Relaxed surfaces of AlGeSrLaO6 (F-43m)

Miller indices refer to the conventional cell with roughly a = 7.6 Å. A slab's termination, or an adsorbate's site, needn't be the most stable one. Unless it was free, the lattice is the bulk crystal's, which may come from another functional.

A (211) slab (7 Al, 7 Ge, 7 La, 42 O and 7 Sr atoms), relaxed in r2SCAN with the first 26 atoms held:
70
Lattice="5.3702 0 0 0 13.1543 0 0 0 26.4972" pbc="T T F"
Ge 0 2.192 11.698
Sr 0 5.481 11.698
O 2.685 5.485 11.693
Al 0 8.77 11.698
La 0 12.058 11.698
O 2.685 12.054 11.704
O 1.338 3.285 12.471
O 4.032 3.285 12.471
O 1.347 9.87 12.476
O 4.023 9.87 12.476
O 0 1.1 13.243
Sr 2.685 1.096 13.249
Al 2.685 4.385 13.249
La 2.685 7.673 13.249
Ge 2.685 10.962 13.249
O 0 7.67 13.254
O 1.338 5.485 14.026
O 4.032 5.485 14.026
O 1.347 12.054 14.021
O 4.023 12.054 14.021
Al 0 0 14.799
La 0 3.289 14.799
O 2.685 3.285 14.804
Ge 0 6.577 14.799
Sr 0 9.866 14.799
O 2.685 9.87 14.793
O 0.01 3.447 7.468
O 5.356 9.893 7.508
Sr 0.012 1.322 8.3
La 5.241 7.754 8.64
O 2.842 7.809 8.684
O 2.674 1.393 8.754
Al 5.369 4.462 8.785
Ge 5.364 11.046 8.757
O 4.001 5.454 9.32
O 1.291 5.575 9.28
O 1.352 12.024 9.275
O 4.03 12.056 9.274
Al 2.682 0.089 10.018
La 2.692 3.178 10.131
Ge 2.674 6.59 10.064
O 5.346 9.853 10.146
O 0.029 3.263 10.151
Sr 2.671 9.86 10.192
O 1.341 7.7 10.885
O 4.063 7.653 10.938
O 1.305 1.046 10.958
O 4.045 1.075 10.955
O 4.07 7.701 15.539
O 1.311 1.135 15.553
O 4.028 1.088 15.556
O 1.353 7.635 15.585
Sr 2.659 5.481 16.34
O 5.339 5.467 16.33
La 2.688 12.14 16.273
Ge 2.68 2.146 16.449
O 0.049 12.09 16.368
Al 2.669 8.694 16.472
O 4.045 3.233 17.185
O 1.337 3.273 17.191
O 1.282 9.793 17.238
O 3.936 9.994 17.195
O 2.67 0.843 17.747
Al 5.359 4.283 17.7
Ge 5.361 10.876 17.741
O 2.896 7.502 17.838
Sr 0.01 0.981 18.031
La 5.166 7.442 18.023
O 5.333 5.445 18.937
O 0.02 11.891 19.078

A (110) slab (4 Al, 4 Ge, 4 La, 24 O and 4 Sr atoms), relaxed in r2SCAN:
40
Lattice="5.3702 0 0 0 7.5947 0 0 0 26.3899" pbc="T T F"
O 3.929 3.909 8.065
O 3.823 7.454 8.144
Sr 2.739 1.885 8.908
O 0.278 5.694 9.128
La 2.774 5.728 9.093
O 5.368 1.896 9.15
Ge 5.236 3.804 9.262
Al 5.205 7.585 9.272
O 1.451 0.102 10.318
O 1.443 3.687 10.268
O 4.14 3.876 10.707
O 4.15 7.519 10.737
Ge 2.66 0 11.835
La 0.027 1.895 11.822
O 2.797 1.892 11.841
Al 2.662 3.8 11.834
O 2.574 5.705 11.835
Sr 0.014 5.698 11.922
O 1.226 0.087 13.045
O 1.212 3.712 13.04
O 3.911 3.885 13.345
O 3.897 7.509 13.35
Sr 2.699 1.9 14.467
O 0.112 5.689 14.549
Al 5.347 0.003 14.556
O 5.26 1.907 14.555
Ge 5.345 3.797 14.555
La 2.712 5.692 14.568
O 1.455 0.079 15.683
O 1.464 3.722 15.652
O 4.136 3.899 16.072
O 4.128 7.485 16.122
Ge 2.551 0.007 17.128
Al 2.52 3.788 17.117
O 2.683 5.693 17.24
La 0.089 1.931 17.296
O 2.964 1.896 17.261
Sr 0.053 5.683 17.482
O 1.138 3.657 18.246
O 1.244 0.112 18.325

A (211) slab (7 Al, 7 Ge, 7 La, 42 O and 7 Sr atoms), relaxed in r2SCAN with the first 30 atoms held:
70
Lattice="5.3702 0 0 0 13.1543 0 0 0 25.7248" pbc="T T F"
O 1.347 3.285 10.921
O 4.023 3.285 10.921
O 1.338 9.87 10.926
O 4.032 9.87 10.926
Sr 0 1.096 11.698
O 2.685 1.1 11.693
Al 0 4.385 11.698
La 0 7.673 11.698
O 2.685 7.67 11.704
Ge 0 10.962 11.698
O 1.347 5.485 12.476
O 4.023 5.485 12.476
O 1.338 12.054 12.471
O 4.032 12.054 12.471
Al 2.685 0 13.249
La 2.685 3.289 13.249
Ge 2.685 6.577 13.249
O 0 9.87 13.243
Sr 2.685 9.866 13.249
O 0 3.285 13.254
O 1.338 1.1 14.026
O 4.032 1.1 14.026
O 1.347 7.67 14.021
O 4.023 7.67 14.021
Ge 0 2.192 14.799
Sr 0 5.481 14.799
O 2.685 5.485 14.793
Al 0 8.77 14.799
La 0 12.058 14.799
O 2.685 12.054 14.804
O 0.748 12.167 7.52
O 4.623 12.167 7.52
O 1.128 5.486 7.821
O 4.242 5.486 7.821
Sr 0 9.907 8.454
O 2.685 3.293 8.646
La 0 3.477 8.571
Ge 0 6.573 8.732
O 2.685 10.11 8.721
Al 0 0.059 8.816
O 1.327 1.07 9.359
O 4.043 1.07 9.359
O 1.272 7.728 9.356
O 4.098 7.728 9.356
Sr 2.685 5.47 9.962
Al 2.685 8.807 9.994
La 2.685 11.933 10.013
Ge 2.685 2.182 10.053
O 0 11.998 10.138
O 0 5.51 10.239
O 1.298 3.277 15.626
O 4.072 3.277 15.626
O 1.317 9.883 15.579
O 4.053 9.883 15.579
La 2.685 7.709 16.204
Sr 2.685 1.108 16.337
Ge 2.685 10.903 16.425
O 0 1.16 16.521
Al 2.685 4.358 16.479
O 0 7.739 16.456
O 1.313 5.473 17.188
O 4.057 5.473 17.188
O 1.332 12.016 17.181
O 4.038 12.016 17.181
La 0 3.323 17.755
O 2.685 9.593 17.755
Sr 0 9.85 17.847
Al 0 13.015 17.779
O 2.685 3.134 17.853
Ge 0 6.545 17.933

A (210) slab (7 Al, 7 Ge, 7 La, 42 O and 7 Sr atoms), relaxed in r2SCAN with the first 30 atoms held:
70
Lattice="7.5947 0 0 -3.7973 8.4911 0 0 0 28.3677" pbc="T T F"
Al 0 1.698 12.063
O 1.905 1.698 12.063
Ge 3.797 1.698 12.063
O 5.689 1.698 12.063
O 0 5.941 12.069
O 3.797 5.947 12.057
O 0 3.402 12.915
O 3.797 3.39 12.909
La -1.899 7.642 12.912
Sr 1.899 7.642 12.912
O 0 0.846 13.767
O 3.797 0.852 13.755
O -1.892 5.095 13.761
Ge 0 5.095 13.761
O 1.892 5.095 13.761
Al 3.797 5.095 13.761
Sr 1.899 2.547 14.61
La 5.696 2.547 14.61
O 0 6.787 14.607
O 3.797 6.799 14.613
Ge 0 0 15.459
O 1.892 0 15.459
Al 3.797 0 15.459
O 5.703 0 15.459
O 0 4.249 15.453
O 3.797 4.243 15.465
O 0 1.692 16.305
O 3.797 1.704 16.311
Sr -1.899 5.944 16.308
La 1.899 5.944 16.308
O 3.955 1.711 8.147
O -1.287 3.018 8.068
O 1.803 3.303 8.52
O 3.723 7.962 8.74
Al 3.579 3.313 8.771
Ge 0.11 3.587 8.838
La 5.743 0.921 9.307
Sr 1.898 0.789 9.408
O 3.792 5.021 9.469
O 0.029 5.157 9.581
Ge 3.804 6.858 10.144
O 0.014 2.528 10.344
O 1.868 6.832 10.373
O -1.858 6.865 10.382
O 3.773 2.699 10.484
Al 0.006 6.732 10.479
O 3.796 0.034 11.087
Sr 5.646 4.328 11.161
La 2.009 4.362 11.214
O -3.74 8.448 11.34
Al 0.04 3.283 17.12
Ge 3.782 3.359 17.147
O 0.025 7.712 17.122
O 1.884 3.461 17.191
O 5.724 3.475 17.188
O 3.771 7.699 17.273
O 3.775 5.04 18.033
La 2.239 0.577 18.1
Sr 5.664 0.866 18.059
O 0.071 5.329 18.143
Al 3.775 6.655 18.693
O 3.811 2.568 18.853
O -0.075 2.67 18.932
O 2.163 6.712 19.334
O -2.24 6.752 19.33
La -1.704 4.278 19.524
Ge 0.326 6.643 19.471
Sr 1.858 4.004 19.627
O 0.018 8.325 19.7
O 0.039 5.408 20.707

A (100) slab (3 Al, 3 Ge, 3 La, 18 O and 3 Sr atoms), relaxed in r2SCAN with the first 10 atoms held:
30
Lattice="5.3702 0 0 0 5.3702 0 0 0 25.14" pbc="T T F"
O 0 0 11.631
La 2.685 0 11.624
Sr 0 2.685 11.624
O 2.685 2.685 11.617
Ge 0 0 13.523
O 1.338 1.338 13.523
O 4.032 1.338 13.523
Al 2.685 2.685 13.523
O 1.338 4.032 13.523
O 4.032 4.032 13.523
O 0 0 7.754
O 2.685 2.685 7.775
Sr 2.685 0 7.892
La 0 2.685 8.014
Al 0 0 9.721
O 1.338 1.356 9.664
O 4.032 1.356 9.664
Ge 2.685 2.685 9.732
O 1.338 4.015 9.664
O 4.032 4.015 9.664
O 0 0 15.401
O 2.685 2.685 15.393
Sr 2.685 0 15.555
La 0 2.685 15.61
Ge 2.685 2.685 17.245
Al 0 0 17.264
O 1.334 1.373 17.303
O 4.036 1.373 17.303
O 1.334 3.997 17.303
O 4.036 3.997 17.303
